Relaxed structures from a DFT study of Ge on C's site at the intrinsic stacking fault on (111) in C (Fd-3m)

They can include metastable forms, forms that only their symmetry keeps from distorting, and reference structures, such as a clean host or a free molecule. Many lattices were held, and may come from another functional. Learned potentials proposed many of the starting structures, and made any amorphous part.

A periodic cell with the fault and a point defect at one site (263 C and 1 Ge atoms), relaxed in r2SCAN:
264
Lattice="7.5537 -4.3611 0 0 8.7223 0 0 0 22.6721" pbc="T T T"
C 3.778 -2.181 1.511
C 6.296 -2.181 1.511
C 0.001 0 1.511
C 2.519 0 1.511
C 5.037 0 1.511
C 1.26 2.18 1.511
C 3.778 2.18 1.511
C 6.296 2.18 1.511
C 0.001 4.361 1.511
C 2.519 4.361 1.511
C 5.037 4.361 1.511
C 1.26 6.541 1.511
C 5.037 -2.908 2.024
C 1.26 -0.727 2.024
C 3.778 -0.727 2.023
C 6.296 -0.727 2.024
C 0.001 1.454 2.024
C 2.519 1.453 2.024
C 5.037 1.454 2.024
C 1.26 3.634 2.023
C 3.778 3.634 2.024
C 6.296 3.634 2.023
C 0.001 5.814 2.024
C 2.519 5.814 2.024
C 5.036 -2.907 3.563
C 1.26 -0.727 3.563
C 3.777 -0.727 3.561
C 6.295 -0.727 3.562
C 0.001 1.454 3.563
C 2.519 1.454 3.562
C 5.037 1.454 3.562
C 1.26 3.634 3.561
C 3.779 3.635 3.562
C 6.296 3.634 3.561
C 0.001 5.814 3.562
C 2.519 5.814 3.562
C 6.295 -3.634 4.075
C 2.519 -1.455 4.074
C 5.035 -1.453 4.074
C 1.26 0.727 4.075
C 3.779 0.727 4.074
C 6.296 0.727 4.076
C 0 2.908 4.075
C 2.519 2.908 4.074
C 5.039 2.908 4.074
C 1.26 5.086 4.074
C 3.778 5.088 4.076
C 0.001 7.268 4.074
C 6.294 -3.634 5.613
C 5.034 -1.452 5.612
C 7.553 -1.452 5.613
C 1.26 0.727 5.614
C 3.779 0.728 5.612
C 6.295 0.727 5.617
C 2.52 2.908 5.613
C 5.039 2.909 5.612
C 1.26 5.085 5.612
C 3.778 5.088 5.617
C 0.001 7.266 5.612
C 2.519 7.267 5.612
C 3.777 -2.18 6.129
C 6.289 -2.177 6.121
C 2.521 -0.001 6.124
C 5.036 0.001 6.129
C 1.26 2.183 6.124
C 3.784 2.184 6.121
C 6.296 2.181 6.129
C 0 4.36 6.129
C 2.519 4.36 6.129
C 5.037 4.362 6.129
C 7.552 4.36 6.124
C 1.26 6.535 6.121
C 3.776 -2.181 7.672
C 6.286 -2.175 7.654
C 2.523 -0.003 7.66
C 5.036 0.001 7.672
C 1.26 2.186 7.66
C 3.787 2.186 7.654
C 6.297 2.18 7.672
C 0 4.36 7.672
C 2.519 4.36 7.672
C 5.037 4.363 7.672
C 7.55 4.358 7.66
C 1.26 6.53 7.654
C 5.034 -2.905 8.183
C 7.535 -2.896 8.154
C 3.777 -0.727 8.187
C 6.292 -0.726 8.183
C 2.538 1.465 8.154
C 5.039 1.456 8.183
C 1.26 3.634 8.187
C 3.781 3.635 8.183
C 6.296 3.634 8.187
C 0.001 5.812 8.183
C 2.518 5.811 8.183
C 1.26 7.972 8.154
C 5.034 -2.905 9.728
C 7.538 -2.898 9.675
C 3.777 -0.727 9.735
C 6.292 -0.726 9.728
C 2.535 1.463 9.675
C 5.039 1.456 9.728
C 1.26 3.634 9.735
C 3.781 3.635 9.728
C 6.296 3.635 9.735
C 0.002 5.811 9.728
C 2.518 5.811 9.728
C 1.26 7.976 9.675
C 1.26 0.727 10.029
C 6.29 -3.629 10.246
C 7.547 -1.452 10.247
C 3.783 0.732 10.246
C 6.295 0.727 10.248
C 2.526 2.909 10.246
C 3.778 5.088 10.248
C 0.003 7.261 10.246
C 2.516 7.261 10.246
C 5.033 -1.452 10.252
C 5.04 2.909 10.252
C 1.26 5.084 10.252
C 5.026 -1.448 11.823
C 7.511 -1.417 11.832
Ge 1.26 0.727 11.811
C 3.831 0.746 11.832
C 6.296 0.727 11.82
C 2.562 2.944 11.832
C 5.047 2.913 11.823
C 7.544 2.851 11.832
C 1.26 5.076 11.823
C 3.778 5.088 11.82
C 6.242 5.107 11.832
C 2.529 7.212 11.832
C 6.273 -0.697 12.343
C 7.539 1.419 12.343
C 5.074 1.457 12.342
C 3.8 3.664 12.343
C 2.534 5.78 12.343
C 4.999 5.819 12.343
C 7.368 -2.8 12.422
C 3.776 -0.726 12.351
C 2.705 1.561 12.422
C 1.26 3.632 12.351
C 6.297 3.635 12.351
C 1.26 7.78 12.422
C 7.515 -2.885 13.945
C 3.775 -0.725 13.919
C 6.288 -0.718 13.917
C 7.551 1.442 13.917
C 2.558 1.476 13.945
C 5.048 1.455 13.917
C 1.26 3.631 13.919
C 3.785 3.643 13.917
C 6.298 3.636 13.919
C 2.523 5.803 13.917
C 5.025 5.817 13.917
C 1.26 7.949 13.945
C 5.033 -1.452 14.435
C 1.26 0.727 14.428
C 6.296 0.727 14.44
C 5.041 2.909 14.435
C 1.26 5.083 14.435
C 3.778 5.088 14.44
C 7.546 -1.443 14.45
C 3.792 0.729 14.45
C 2.527 2.918 14.45
C 7.549 2.894 14.45
C 6.282 5.09 14.45
C 2.524 7.255 14.45
C 5.036 -1.454 15.978
C 7.553 -1.447 15.983
C 1.26 0.727 15.97
C 3.785 0.725 15.983
C 6.296 0.726 15.98
C 2.521 2.914 15.982
C 5.037 2.907 15.977
C 7.55 2.902 15.983
C 1.26 5.087 15.978
C 3.778 5.088 15.98
C 6.289 5.086 15.983
C 2.524 7.263 15.983
C 3.78 -2.182 16.495
C 6.294 -2.18 16.493
C 2.521 -0.001 16.488
C 5.039 -0.001 16.495
C 1.26 2.182 16.488
C 3.78 2.181 16.493
C 6.294 2.179 16.495
C 0.001 4.363 16.495
C 2.519 4.363 16.495
C 5.035 4.36 16.495
C 1.26 6.539 16.493
C -0.001 8.721 16.488
C 3.779 -2.182 18.032
C 6.296 -2.181 18.031
C 0.001 0 18.028
C 2.519 -0.001 18.028
C 5.038 -0.001 18.032
C 1.26 2.18 18.028
C 3.779 2.18 18.031
C 6.295 2.18 18.032
C 0.002 4.362 18.032
C 2.519 4.362 18.032
C 5.036 4.36 18.032
C 1.26 6.541 18.031
C 5.037 -2.908 18.545
C 1.26 -0.727 18.542
C 3.779 -0.727 18.543
C 6.297 -0.727 18.544
C 0.002 1.453 18.542
C 2.519 1.453 18.542
C 5.037 1.453 18.544
C 1.26 3.634 18.543
C 3.778 3.634 18.545
C 6.296 3.634 18.543
C 0.001 5.815 18.544
C 2.52 5.815 18.544
C 5.038 -2.908 20.082
C 1.261 -0.727 20.081
C 3.778 -0.727 20.082
C 6.297 -0.728 20.082
C 0.002 1.453 20.081
C 2.52 1.453 20.081
C 5.037 1.453 20.082
C 1.261 3.633 20.082
C 3.778 3.634 20.082
C 6.297 3.634 20.082
C 0.002 5.815 20.082
C 2.52 5.815 20.082
C 6.297 -3.635 20.594
C 2.52 -1.454 20.594
C 5.038 -1.454 20.594
C 1.261 0.726 20.593
C 3.778 0.726 20.594
C 6.297 0.726 20.594
C 0.002 2.907 20.594
C 2.52 2.907 20.594
C 5.038 2.907 20.594
C 1.261 5.087 20.594
C 3.779 5.087 20.594
C 0.002 7.268 20.594
C 6.296 -3.635 22.132
C 2.519 -1.454 22.132
C 5.037 -1.454 22.132
C 1.26 0.726 22.132
C 3.778 0.727 22.132
C 6.296 0.726 22.132
C 0.001 2.907 22.132
C 2.519 2.907 22.132
C 5.037 2.907 22.132
C 1.261 5.087 22.132
C 3.778 5.088 22.132
C 0.002 7.268 22.132
C 3.778 -2.181 22.645
C 6.296 -2.181 22.645
C 0.002 0 22.644
C 2.519 0 22.644
C 5.037 0 22.644
C 1.26 2.18 22.644
C 3.778 2.18 22.645
C 6.296 2.18 22.644
C 0.002 4.361 22.645
C 2.519 4.36 22.645
C 5.037 4.361 22.645
C 1.26 6.541 22.645

A periodic cell with the fault and a point defect at one site (263 C and 1 Ge atoms), relaxed in r2SCAN:
264
Lattice="7.5537 -4.3611 0 0 8.7223 0 0 0 22.6721" pbc="T T T"
C 3.777 -2.181 1.509
C 6.295 -2.181 1.509
C 0.001 0 1.509
C 2.518 0 1.509
C 5.036 0 1.509
C 1.26 2.18 1.508
C 3.777 2.181 1.509
C 6.296 2.181 1.509
C 0.001 4.361 1.509
C 2.518 4.361 1.509
C 5.037 4.361 1.509
C 1.26 6.542 1.509
C 5.036 -2.907 2.021
C 1.26 -0.727 2.022
C 3.777 -0.726 2.02
C 6.295 -0.727 2.021
C 0.001 1.454 2.022
C 2.518 1.454 2.022
C 5.037 1.454 2.021
C 1.259 3.633 2.02
C 3.778 3.634 2.021
C 6.296 3.635 2.021
C 0.001 5.815 2.021
C 2.518 5.815 2.021
C 5.035 -2.907 3.56
C 1.259 -0.727 3.561
C 3.776 -0.726 3.558
C 6.294 -0.727 3.56
C 0.001 1.454 3.561
C 2.518 1.454 3.561
C 5.037 1.454 3.56
C 1.259 3.633 3.558
C 3.778 3.634 3.56
C 6.296 3.635 3.558
C 0.001 5.814 3.56
C 2.518 5.814 3.56
C 6.295 -3.634 4.072
C 2.518 -1.454 4.072
C 5.033 -1.452 4.07
C 1.259 0.727 4.076
C 3.777 0.727 4.072
C 6.295 0.727 4.073
C 0 2.907 4.072
C 2.518 2.907 4.072
C 5.04 2.909 4.07
C 1.259 5.084 4.07
C 3.777 5.088 4.073
C 0 7.268 4.072
C 6.293 -3.633 5.611
C 5.031 -1.451 5.605
C 7.552 -1.453 5.611
C 1.26 0.727 5.618
C 3.779 0.728 5.611
C 6.295 0.727 5.613
C 2.521 2.908 5.611
C 5.042 2.91 5.605
C 1.259 5.081 5.605
C 3.777 5.088 5.613
C 0.001 7.266 5.611
C 2.518 7.266 5.611
C 3.775 -2.18 6.125
C 6.283 -2.174 6.113
C 2.52 -0.001 6.128
C 5.035 0.002 6.125
C 1.259 2.182 6.128
C 3.789 2.187 6.113
C 6.298 2.181 6.125
C 0 4.359 6.125
C 2.519 4.359 6.125
C 5.038 4.363 6.125
C 7.553 4.36 6.128
C 1.259 6.528 6.113
C 6.275 -2.169 7.639
C 3.797 2.192 7.639
C 1.26 6.519 7.639
C 2.525 -0.004 7.67
C 5.036 0.004 7.668
C 7.551 -0.003 7.668
C 1.259 2.188 7.67
C 6.299 2.179 7.668
C 2.522 4.359 7.668
C 5.037 4.365 7.668
C 7.548 4.357 7.67
C 3.774 6.54 7.668
C 7.514 -2.885 8.155
C 3.779 -0.728 8.186
C 6.287 -0.72 8.18
C 7.553 1.444 8.18
C 2.558 1.477 8.155
C 5.046 1.457 8.18
C 1.26 3.636 8.186
C 3.785 3.641 8.18
C 6.294 3.633 8.186
C 2.52 5.805 8.18
C 5.027 5.818 8.18
C 1.26 7.949 8.155
C 7.372 -2.802 9.661
C 3.777 -0.727 9.73
C 6.273 -0.7 9.734
C 7.542 1.421 9.734
C 5.071 1.459 9.734
C 2.7 1.559 9.661
C 1.26 3.634 9.73
C 6.296 3.634 9.73
C 3.8 3.662 9.734
C 2.531 5.782 9.734
C 5.002 5.82 9.734
C 1.26 7.786 9.661
C 7.511 -1.417 10.244
C 3.831 0.746 10.244
C 2.562 2.944 10.244
C 7.545 2.852 10.244
C 6.242 5.107 10.244
C 2.528 7.213 10.244
C 5.027 -1.448 10.254
Ge 1.26 0.727 10.263
C 6.295 0.727 10.25
C 5.046 2.913 10.254
C 1.26 5.077 10.254
C 3.777 5.088 10.25
C 6.29 -3.629 11.83
C 5.034 -1.452 11.824
C 7.547 -1.452 11.83
C 3.783 0.732 11.83
C 6.295 0.727 11.824
C 2.526 2.909 11.83
C 5.039 2.909 11.824
C 1.26 5.085 11.824
C 3.777 5.088 11.824
C 0.003 7.262 11.83
C 2.517 7.262 11.83
C 1.26 0.727 12.039
C 3.778 -0.727 12.346
C 1.26 3.634 12.346
C 6.296 3.634 12.346
C 5.033 -2.906 12.351
C 7.54 -2.899 12.404
C 6.293 -0.725 12.351
C 2.533 1.462 12.405
C 5.04 1.455 12.351
C 3.78 3.636 12.351
C 0 5.812 12.351
C 2.519 5.812 12.35
C 1.26 7.979 12.405
C 5.033 -2.906 13.918
C 3.775 -0.725 13.917
C 6.292 -0.725 13.918
C 5.04 1.455 13.918
C 1.26 3.632 13.917
C 3.781 3.637 13.918
C 6.298 3.635 13.917
C 0 5.811 13.918
C 2.519 5.811 13.918
C 7.537 -2.897 13.95
C 2.536 1.464 13.951
C 1.26 7.975 13.951
C 5.034 -1.452 14.435
C 7.55 -1.448 14.446
C 3.785 0.728 14.446
C 6.295 0.727 14.435
C 2.523 2.913 14.446
C 5.039 2.909 14.435
C 7.552 2.901 14.447
C 1.26 5.085 14.435
C 3.777 5.088 14.435
C 6.289 5.089 14.446
C 2.521 7.262 14.446
C 1.26 0.727 14.457
C 2.522 -1.457 15.981
C 5.036 -1.453 15.976
C 1.26 0.727 15.985
C 3.782 0.725 15.981
C 6.295 0.727 15.976
C 0 2.912 15.981
C 2.52 2.912 15.981
C 5.037 2.908 15.976
C 7.551 2.904 15.981
C 1.26 5.087 15.976
C 3.778 5.088 15.977
C 6.291 5.086 15.981
C 3.779 -2.182 16.492
C 6.294 -2.18 16.491
C 2.521 -0.001 16.493
C 5.038 -0.001 16.492
C 1.26 2.183 16.493
C 3.779 2.181 16.491
C 6.294 2.179 16.492
C 0.001 4.363 16.492
C 2.519 4.363 16.492
C 5.035 4.36 16.492
C 7.552 4.36 16.493
C 1.26 6.54 16.491
C 3.779 -2.181 18.03
C 6.295 -2.18 18.029
C 0 0 18.03
C 2.519 0 18.03
C 5.037 -0.001 18.03
C 1.26 2.182 18.03
C 3.778 2.181 18.029
C 6.294 2.18 18.03
C 0.001 4.362 18.03
C 2.519 4.362 18.03
C 5.036 4.361 18.03
C 1.26 6.541 18.03
C 5.037 -2.908 18.543
C 1.26 -0.727 18.542
C 3.778 -0.727 18.543
C 6.296 -0.727 18.543
C 0.001 1.454 18.542
C 2.519 1.454 18.542
C 5.037 1.453 18.543
C 1.26 3.635 18.543
C 3.777 3.635 18.543
C 6.295 3.634 18.543
C 0.001 5.815 18.543
C 2.519 5.815 18.543
C 5.037 -2.907 20.081
C 1.26 -0.727 20.08
C 3.778 -0.727 20.08
C 6.296 -0.727 20.081
C 0.001 1.454 20.08
C 2.519 1.454 20.08
C 5.036 1.454 20.08
C 1.26 3.635 20.08
C 3.777 3.634 20.08
C 6.295 3.634 20.081
C 0.001 5.815 20.081
C 2.519 5.815 20.08
C 6.296 -3.634 20.592
C 2.519 -1.453 20.592
C 5.037 -1.454 20.593
C 1.26 0.727 20.592
C 3.778 0.727 20.592
C 6.296 0.727 20.593
C 0.001 2.908 20.592
C 2.519 2.908 20.592
C 5.036 2.907 20.593
C 1.26 5.088 20.593
C 3.778 5.088 20.593
C 0.001 7.269 20.593
C 6.296 -3.634 22.13
C 2.518 -1.454 22.13
C 5.036 -1.454 22.131
C 1.26 0.727 22.13
C 3.778 0.727 22.13
C 6.295 0.727 22.13
C 0.001 2.907 22.13
C 2.519 2.907 22.13
C 5.037 2.907 22.13
C 1.26 5.088 22.131
C 3.777 5.088 22.13
C 0.001 7.269 22.13
C 3.777 -2.181 22.643
C 6.295 -2.181 22.643
C 0.001 0 22.643
C 2.518 0 22.643
C 5.036 0 22.643
C 1.26 2.18 22.642
C 3.778 2.181 22.643
C 6.295 2.181 22.643
C 0.001 4.361 22.643
C 2.519 4.361 22.643
C 5.036 4.361 22.643
C 1.26 6.542 22.643

A periodic cell with the fault and a point defect at one site (263 C and 1 Ge atoms), relaxed in r2SCAN:
264
Lattice="7.5537 -4.3611 0 0 8.7223 0 0 0 22.6721" pbc="T T T"
C 3.777 -2.181 1.506
C 6.294 -2.18 1.506
C 0 0 1.505
C 2.518 0 1.506
C 5.036 0 1.505
C 1.259 2.181 1.507
C 3.777 2.18 1.507
C 6.296 2.181 1.506
C 0 4.361 1.506
C 2.518 4.361 1.505
C 5.037 4.361 1.506
C 1.259 6.541 1.506
C 5.036 -2.907 2.019
C 1.259 -0.728 2.018
C 3.777 -0.728 2.018
C 6.293 -0.726 2.018
C -0.001 1.454 2.018
C 2.518 1.454 2.019
C 5.037 1.454 2.018
C 1.259 3.635 2.018
C 3.777 3.635 2.018
C 6.297 3.635 2.018
C 0 5.815 2.02
C 2.518 5.813 2.018
C 5.036 -2.908 3.56
C 7.552 -2.907 3.556
C 3.777 -0.729 3.556
C 6.292 -0.726 3.555
C 2.518 1.454 3.559
C 5.038 1.454 3.556
C 1.258 3.635 3.556
C 3.779 3.635 3.556
C 6.297 3.636 3.555
C 0 5.815 3.56
C 2.518 5.812 3.555
C 1.259 7.993 3.556
C 6.295 -3.634 4.072
C 5.035 -1.454 4.072
C 7.548 -1.45 4.065
C 1.257 0.725 4.068
C 3.779 0.725 4.068
C 6.295 0.727 4.072
C 2.518 2.91 4.068
C 5.042 2.911 4.065
C 1.259 5.088 4.072
C 3.777 5.088 4.072
C 0.001 7.268 4.072
C 2.518 7.262 4.065
C 6.294 -3.634 5.615
C 5.036 -1.455 5.615
C 7.545 -1.449 5.598
C 1.254 0.724 5.604
C 3.782 0.724 5.604
C 6.296 0.727 5.615
C 2.518 2.913 5.604
C 5.045 2.913 5.598
C 1.258 5.088 5.615
C 3.778 5.088 5.615
C 0.001 7.267 5.615
C 2.518 7.258 5.598
C 6.294 -2.18 6.127
C 2.518 -0.024 6.098
C 5.039 -0.002 6.128
C 7.553 0.001 6.127
C 1.239 2.192 6.099
C 3.798 2.192 6.099
C 6.297 2.181 6.127
C 2.518 4.364 6.128
C 5.037 4.362 6.127
C 7.551 4.36 6.128
C 1.259 6.54 6.127
C 3.777 6.54 6.127
C 2.518 -0.018 7.621
C 1.244 2.189 7.621
C 3.793 2.189 7.621
C 3.778 -2.18 7.674
C 6.295 -2.182 7.674
C 5.041 -0.003 7.675
C 6.295 2.179 7.674
C 0.001 4.362 7.674
C 2.518 4.367 7.675
C 5.035 4.362 7.674
C 7.549 4.358 7.675
C 1.258 6.542 7.674
C 2.518 1.454 7.968
C 5.036 -2.908 8.19
C 7.548 -2.913 8.187
C 3.785 -0.729 8.188
C 6.301 -0.73 8.193
C 5.042 1.448 8.188
C 1.261 3.642 8.188
C 3.775 3.642 8.188
C 6.289 3.631 8.193
C 0 5.815 8.19
C 2.518 5.821 8.193
C 1.251 7.993 8.188
C 5.036 -2.908 9.739
C 6.305 -0.733 9.741
Ge 2.518 1.453 9.741
C 6.286 3.628 9.741
C 0.001 5.814 9.738
C 2.518 5.826 9.741
C 7.501 -2.924 9.75
C 3.818 -0.765 9.75
C 5.089 1.437 9.75
C 1.247 3.688 9.75
C 3.79 3.688 9.75
C 1.219 7.957 9.75
C 2.518 -1.453 10.268
C 5.057 -1.484 10.257
C 1.073 0.619 10.34
C 3.964 0.619 10.34
C 6.332 0.724 10.257
C 0.001 2.907 10.268
C 5.036 2.907 10.268
C 7.533 2.877 10.257
C 2.518 3.123 10.34
C 1.244 5.121 10.257
C 3.793 5.121 10.257
C 6.259 5.085 10.257
C 2.518 -1.451 11.836
C 5.043 -1.463 11.832
C 6.307 0.725 11.832
C 0.003 2.906 11.835
C 5.034 2.906 11.835
C 7.547 2.898 11.832
C 1.255 5.099 11.832
C 3.781 5.099 11.832
C 6.284 5.086 11.832
C 1.219 0.703 11.862
C 3.818 0.703 11.862
C 2.518 2.954 11.861
C 2.519 1.454 12.349
C 5.036 -2.907 12.358
C 7.54 -2.909 12.37
C 3.786 -0.738 12.37
C 6.299 -0.729 12.353
C 5.051 1.452 12.37
C 1.254 3.647 12.37
C 3.783 3.647 12.37
C 6.291 3.632 12.353
C 0.001 5.815 12.358
C 2.518 5.819 12.354
C 1.251 7.984 12.37
C 5.036 -2.908 13.921
C 7.548 -2.906 13.925
C 3.779 -0.733 13.925
C 6.295 -0.727 13.919
C 2.518 1.454 13.914
C 5.043 1.456 13.925
C 1.255 3.639 13.925
C 3.782 3.639 13.925
C 6.296 3.635 13.919
C 0.001 5.815 13.921
C 2.518 5.814 13.919
C 1.258 7.989 13.925
C 5.038 -1.455 14.439
C 7.552 -1.452 14.44
C 1.258 0.726 14.436
C 3.779 0.726 14.436
C 6.297 0.727 14.439
C 2.518 2.909 14.436
C 5.039 2.909 14.44
C 1.259 5.09 14.439
C 3.778 5.09 14.439
C 6.294 5.088 14.44
C -0.001 7.267 14.439
C 2.518 7.266 14.44
C 6.294 -3.635 15.976
C 2.518 -1.455 15.976
C 5.037 -1.454 15.976
C 1.26 0.727 15.973
C 3.777 0.727 15.973
C 6.296 0.726 15.976
C 0 2.908 15.976
C 2.518 2.907 15.973
C 5.037 2.908 15.976
C 1.259 5.089 15.976
C 3.777 5.089 15.976
C 0 7.268 15.976
C 3.778 -2.181 16.489
C 6.295 -2.181 16.489
C 0 0 16.487
C 2.519 0 16.487
C 5.037 0 16.487
C 1.259 2.181 16.487
C 3.777 2.181 16.487
C 6.295 2.181 16.489
C 0.001 4.361 16.489
C 2.518 4.361 16.487
C 5.036 4.361 16.489
C 1.259 6.542 16.489
C 3.777 -2.18 18.027
C 6.295 -2.181 18.027
C 0.001 0 18.026
C 2.518 0 18.025
C 5.036 0 18.026
C 1.26 2.181 18.025
C 3.777 2.181 18.025
C 6.295 2.18 18.027
C 0.001 4.361 18.027
C 2.518 4.361 18.026
C 5.036 4.361 18.027
C 1.259 6.542 18.027
C 5.036 -2.907 18.539
C 1.26 -0.727 18.538
C 3.777 -0.727 18.539
C 6.295 -0.727 18.539
C 0.001 1.454 18.538
C 2.519 1.454 18.538
C 5.036 1.454 18.538
C 1.26 3.634 18.538
C 3.777 3.634 18.539
C 6.295 3.634 18.539
C 0.001 5.815 18.539
C 2.518 5.815 18.539
C 5.036 -2.907 20.077
C 1.259 -0.727 20.077
C 3.777 -0.727 20.077
C 6.295 -0.727 20.077
C 0.001 1.454 20.077
C 2.518 1.454 20.076
C 5.036 1.454 20.077
C 1.259 3.634 20.077
C 3.777 3.634 20.077
C 6.295 3.634 20.077
C 0 5.815 20.077
C 2.518 5.815 20.077
C 6.295 -3.634 20.589
C 2.518 -1.454 20.589
C 5.036 -1.454 20.589
C 1.26 0.727 20.589
C 3.777 0.727 20.589
C 6.295 0.727 20.589
C 0 2.907 20.589
C 2.518 2.907 20.589
C 5.036 2.908 20.589
C 1.259 5.088 20.589
C 3.777 5.088 20.589
C 0.001 7.269 20.589
C 6.295 -3.634 22.127
C 2.518 -1.454 22.127
C 5.036 -1.454 22.127
C 1.259 0.727 22.127
C 3.777 0.727 22.127
C 6.295 0.727 22.127
C 0 2.908 22.127
C 2.518 2.907 22.127
C 5.036 2.908 22.127
C 1.259 5.088 22.127
C 3.777 5.088 22.127
C 0 7.269 22.127
C 3.777 -2.181 22.64
C 6.295 -2.18 22.64
C 0 0 22.639
C 2.518 0 22.64
C 5.036 0 22.639
C 1.259 2.181 22.64
C 3.777 2.181 22.64
C 6.295 2.181 22.64
C 0 4.361 22.64
C 2.518 4.361 22.639
C 5.036 4.361 22.64
C 1.259 6.542 22.64
